Relaxed structures from a DFT study of these cases:
- Cl in place of one Ru atom in the top plane of the Ru(0001) surface
- Cl in place of one Ru atom 2.1 Å below the Ru(0001) surface
- Cl in place of one Ru atom 4.2 Å below the Ru(0001) surface

They can include metastable forms, forms that only their symmetry keeps from distorting, and reference structures, such as a clean host or a free molecule. Many lattices were held, and may come from another functional. Learned potentials proposed many of the starting structures, and made any amorphous part.

A slab (1 Cl and 53 Ru atoms), relaxed in rev-vdW-DF2 with the first 18 atoms held:
54
Lattice="8.127 0 0 -4.0635 7.0382 0 0 0 24.2" pbc="T T F"
Ru 0 1.564 5.5
Ru 2.709 1.564 5.5
Ru 5.418 1.564 5.5
Ru -1.355 3.91 5.5
Ru 1.354 3.91 5.5
Ru 4.064 3.91 5.5
Ru -2.709 6.256 5.5
Ru 0 6.256 5.5
Ru 2.709 6.256 5.5
Ru 1.355 0.782 7.637
Ru 4.064 0.782 7.637
Ru 6.772 0.782 7.637
Ru 0 3.128 7.637
Ru 2.709 3.128 7.637
Ru 5.418 3.128 7.637
Ru -1.355 5.474 7.637
Ru 1.355 5.474 7.637
Ru 4.064 5.474 7.637
Ru -1.355 3.91 9.747
Ru -0.001 1.564 9.767
Ru 2.706 1.563 9.766
Ru 5.416 1.565 9.753
Ru 1.353 3.906 9.755
Ru 4.064 3.908 9.754
Ru -2.709 6.255 9.767
Ru -0.004 6.257 9.755
Ru 2.709 6.256 9.751
Ru 1.346 0.777 11.933
Ru 4.069 0.78 11.919
Ru 6.763 0.782 11.913
Ru -0.008 3.131 11.92
Ru 2.71 3.134 11.919
Ru 5.413 3.125 11.931
Ru -1.356 5.466 11.92
Ru 1.352 5.473 11.914
Ru 4.059 5.466 11.913
Ru 2.712 1.566 14.046
Ru -1.379 3.896 14.04
Ru 1.351 3.904 14.05
Ru -0.007 6.255 14.05
Ru -0.004 1.57 14.065
Ru 5.417 1.596 14.072
Ru 4.09 3.893 14.072
Ru -2.706 6.249 14.065
Ru 2.7 6.251 14.051
Ru 4.04 0.726 16.087
Ru 6.785 0.719 16.095
Ru 1.351 0.78 16.114
Ru 0.071 3.091 16.145
Ru 2.649 3.135 16.088
Ru 1.369 5.483 16.082
Ru 4.015 5.518 16.095
Ru -1.351 5.554 16.146
Cl -1.456 3.851 17.795

A slab (1 Cl and 53 Ru atoms), relaxed in rev-vdW-DF2 with the first 18 atoms held:
54
Lattice="8.127 0 0 -4.0635 7.0382 0 0 0 24.2" pbc="T T F"
Ru 0 1.564 5.5
Ru 2.709 1.564 5.5
Ru 5.418 1.564 5.5
Ru -1.355 3.91 5.5
Ru 1.354 3.91 5.5
Ru 4.064 3.91 5.5
Ru -2.709 6.256 5.5
Ru 0 6.256 5.5
Ru 2.709 6.256 5.5
Ru 1.355 0.782 7.637
Ru 4.064 0.782 7.637
Ru 6.772 0.782 7.637
Ru 0 3.128 7.637
Ru 2.709 3.128 7.637
Ru 5.418 3.128 7.637
Ru -1.355 5.474 7.637
Ru 1.355 5.474 7.637
Ru 4.064 5.474 7.637
Ru 0.001 1.562 9.766
Ru 2.708 1.562 9.765
Ru 5.418 1.566 9.752
Ru -1.357 3.911 9.753
Ru 1.354 3.906 9.751
Ru 4.065 3.911 9.753
Ru -2.709 6.253 9.767
Ru -0.002 6.257 9.754
Ru 2.711 6.257 9.754
Ru 1.355 0.779 11.929
Ru 4.072 0.782 11.913
Ru 6.764 0.783 11.913
Ru -0.01 3.128 11.917
Ru 2.719 3.128 11.917
Ru 5.418 3.123 11.934
Ru -1.353 5.468 11.924
Ru 1.354 5.462 11.913
Ru 4.062 5.468 11.924
Ru 1.355 3.903 14.039
Ru 0.008 6.251 14.042
Ru 2.702 6.252 14.042
Ru -0.009 1.559 14.057
Ru 2.719 1.559 14.057
Ru 5.418 1.587 14.086
Ru -1.381 3.898 14.064
Ru 4.09 3.898 14.064
Ru -2.709 6.254 14.066
Ru 4.042 0.702 16.088
Ru 6.796 0.702 16.088
Ru 1.355 0.822 16.12
Ru 0.063 3.12 16.089
Ru 2.647 3.12 16.089
Ru 1.355 5.441 16.078
Ru -1.337 5.514 16.142
Ru 4.047 5.514 16.142
Cl 5.418 4.545 17.849

A slab (1 Cl and 53 Ru atoms), relaxed in rev-vdW-DF2 with the first 18 atoms held:
54
Lattice="8.127 0 0 -4.0635 7.0382 0 0 0 24.2" pbc="T T F"
Ru 0 1.564 5.5
Ru 2.709 1.564 5.5
Ru 5.418 1.564 5.5
Ru -1.355 3.91 5.5
Ru 1.354 3.91 5.5
Ru 4.064 3.91 5.5
Ru -2.709 6.256 5.5
Ru 0 6.256 5.5
Ru 2.709 6.256 5.5
Ru 1.355 0.782 7.637
Ru 4.064 0.782 7.637
Ru 6.772 0.782 7.637
Ru 0 3.128 7.637
Ru 2.709 3.128 7.637
Ru 5.418 3.128 7.637
Ru -1.355 5.474 7.637
Ru 1.355 5.474 7.637
Ru 4.064 5.474 7.637
Ru -2.709 6.256 9.74
Ru 0.004 1.567 9.756
Ru 2.705 1.566 9.757
Ru 5.418 1.564 9.756
Ru -1.35 3.912 9.757
Ru 1.354 3.91 9.76
Ru 4.059 3.912 9.757
Ru 0.001 6.251 9.756
Ru 2.708 6.251 9.756
Ru 3.997 0.743 11.902
Ru 6.84 0.743 11.902
Ru 1.355 0.781 11.925
Ru 0.004 3.13 11.933
Ru 2.706 3.129 11.933
Ru 5.418 3.206 11.902
Ru -1.355 5.474 11.925
Ru 1.355 5.47 11.933
Ru 4.064 5.474 11.925
Cl 5.419 1.565 13.506
Ru 0.057 1.568 14.101
Ru 2.653 1.568 14.1
Ru 1.355 3.91 14.095
Ru -1.322 3.956 14.101
Ru 4.033 3.957 14.101
Ru -0.023 6.205 14.101
Ru 2.734 6.205 14.1
Ru -2.708 6.256 14.101
Ru 4.055 0.776 16.121
Ru 6.782 0.776 16.121
Ru 0.007 3.131 16.147
Ru 2.705 3.13 16.147
Ru 5.419 3.14 16.122
Ru 1.356 5.467 16.146
Ru 1.356 0.786 16.169
Ru -1.349 5.472 16.168
Ru 4.062 5.472 16.169

A slab (1 Cl and 53 Ru atoms), relaxed in rev-vdW-DF2 with the first 18 atoms held:
54
Lattice="8.127 0 0 -4.0635 7.0382 0 0 0 24.2" pbc="T T F"
Ru 0 1.564 5.5
Ru 2.709 1.564 5.5
Ru 5.418 1.564 5.5
Ru -1.355 3.91 5.5
Ru 1.354 3.91 5.5
Ru 4.064 3.91 5.5
Ru -2.709 6.256 5.5
Ru 0 6.256 5.5
Ru 2.709 6.256 5.5
Ru 1.355 0.782 7.637
Ru 4.064 0.782 7.637
Ru 6.772 0.782 7.637
Ru 0 3.128 7.637
Ru 2.709 3.128 7.637
Ru 5.418 3.128 7.637
Ru -1.355 5.474 7.637
Ru 1.355 5.474 7.637
Ru 4.064 5.474 7.637
Ru 0 1.561 9.752
Ru 2.709 1.561 9.753
Ru 5.418 1.564 9.786
Ru -1.357 3.911 9.752
Ru 1.354 3.91 9.76
Ru 4.065 3.911 9.752
Ru -2.709 6.256 9.758
Ru -0.002 6.257 9.752
Ru 2.711 6.257 9.753
Ru 1.354 0.78 11.914
Ru 4.069 0.784 11.902
Ru 6.767 0.784 11.902
Ru -0.007 3.123 11.913
Ru 2.716 3.123 11.913
Ru 5.418 3.121 11.902
Ru -1.356 5.474 11.914
Ru 1.354 5.481 11.913
Ru 4.065 5.474 11.914
Ru 0.046 1.57 14.052
Ru 2.662 1.571 14.052
Ru -1.324 3.946 14.053
Ru 1.354 3.908 14.061
Ru 4.034 3.945 14.052
Ru -0.017 6.211 14.052
Ru 2.726 6.211 14.052
Ru -2.709 6.255 14.059
Cl 5.418 1.564 14.727
Ru 1.354 0.789 16.13
Ru 0.016 3.136 16.123
Ru 2.693 3.136 16.122
Ru -1.347 5.469 16.131
Ru 1.355 5.455 16.122
Ru 4.057 5.469 16.131
Ru 3.938 0.708 16.212
Ru 6.898 0.708 16.212
Ru 5.418 3.272 16.213

A slab (1 Cl and 53 Ru atoms), relaxed in rev-vdW-DF2 with the first 18 atoms held:
54
Lattice="8.127 0 0 -4.0635 7.0382 0 0 0 24.2" pbc="T T F"
Ru 0 1.564 5.5
Ru 2.709 1.564 5.5
Ru 5.418 1.564 5.5
Ru -1.355 3.91 5.5
Ru 1.354 3.91 5.5
Ru 4.064 3.91 5.5
Ru -2.709 6.256 5.5
Ru 0 6.256 5.5
Ru 2.709 6.256 5.5
Ru 1.355 0.782 7.637
Ru 4.064 0.782 7.637
Ru 6.772 0.782 7.637
Ru 0 3.128 7.637
Ru 2.709 3.128 7.637
Ru 5.418 3.128 7.637
Ru -1.355 5.474 7.637
Ru 1.355 5.474 7.637
Ru 4.064 5.474 7.637
Ru 2.709 1.491 9.743
Ru 1.291 3.946 9.742
Ru 4.127 3.946 9.742
Ru 0.001 1.564 9.765
Ru 5.417 1.564 9.765
Ru -1.355 3.902 9.761
Ru -2.715 6.259 9.761
Ru 0.006 6.259 9.761
Ru 2.709 6.255 9.765
Cl 2.711 3.132 11.416
Ru 1.317 0.719 11.959
Ru 4.1 0.719 11.959
Ru 6.772 0.781 11.951
Ru -0.072 3.125 11.959
Ru 5.489 3.125 11.959
Ru -1.355 5.473 11.959
Ru 1.319 5.535 11.959
Ru 4.098 5.535 11.959
Ru 0.011 1.568 14.09
Ru 2.708 1.574 14.118
Ru 5.406 1.568 14.091
Ru -1.355 3.913 14.11
Ru 1.363 3.902 14.118
Ru 4.053 3.902 14.118
Ru 2.708 6.24 14.091
Ru -2.705 6.252 14.109
Ru -0.005 6.252 14.109
Ru 6.772 0.78 16.141
Ru 1.361 0.785 16.155
Ru 4.055 0.786 16.155
Ru 0.007 3.129 16.154
Ru 2.708 3.126 16.156
Ru 5.409 3.13 16.155
Ru -1.355 5.472 16.161
Ru 1.355 5.463 16.154
Ru 4.062 5.463 16.154

A slab (1 Cl and 53 Ru atoms), relaxed in rev-vdW-DF2 with the first 18 atoms held:
54
Lattice="8.127 0 0 -4.0635 7.0382 0 0 0 24.2" pbc="T T F"
Ru 0 1.564 5.5
Ru 2.709 1.564 5.5
Ru 5.418 1.564 5.5
Ru -1.355 3.91 5.5
Ru 1.354 3.91 5.5
Ru 4.064 3.91 5.5
Ru -2.709 6.256 5.5
Ru 0 6.256 5.5
Ru 2.709 6.256 5.5
Ru 1.355 0.782 7.637
Ru 4.064 0.782 7.637
Ru 6.772 0.782 7.637
Ru 0 3.128 7.637
Ru 2.709 3.128 7.637
Ru 5.418 3.128 7.637
Ru -1.355 5.474 7.637
Ru 1.355 5.474 7.637
Ru 4.064 5.474 7.637
Ru 2.699 1.515 9.738
Ru 1.323 3.928 9.734
Ru 4.101 3.943 9.737
Ru 0.002 1.574 9.766
Ru 5.418 1.564 9.756
Ru -1.343 3.91 9.758
Ru 0.006 6.246 9.758
Ru 2.701 6.249 9.766
Ru -2.715 6.259 9.757
Cl 3.064 2.926 11.612
Ru 6.772 0.782 11.946
Ru 1.297 0.721 11.953
Ru 4.085 0.715 11.953
Ru -0.045 3.133 11.953
Ru 5.486 3.143 11.953
Ru -1.354 5.474 11.959
Ru 1.327 5.511 11.953
Ru 4.087 5.554 11.953
Ru 0.002 1.575 14.086
Ru 2.687 1.572 14.133
Ru 5.404 1.572 14.092
Ru -1.353 3.918 14.106
Ru 1.36 3.906 14.119
Ru 4.045 3.924 14.133
Ru -0.006 6.25 14.106
Ru 2.7 6.248 14.086
Ru -2.709 6.256 14.109
Ru 6.767 0.785 16.142
Ru 1.356 0.788 16.157
Ru 4.057 0.787 16.156
Ru 0.002 3.133 16.156
Ru 2.702 3.132 16.163
Ru 5.41 3.13 16.156
Ru -1.357 5.475 16.159
Ru 1.352 5.469 16.156
Ru 4.059 5.468 16.157
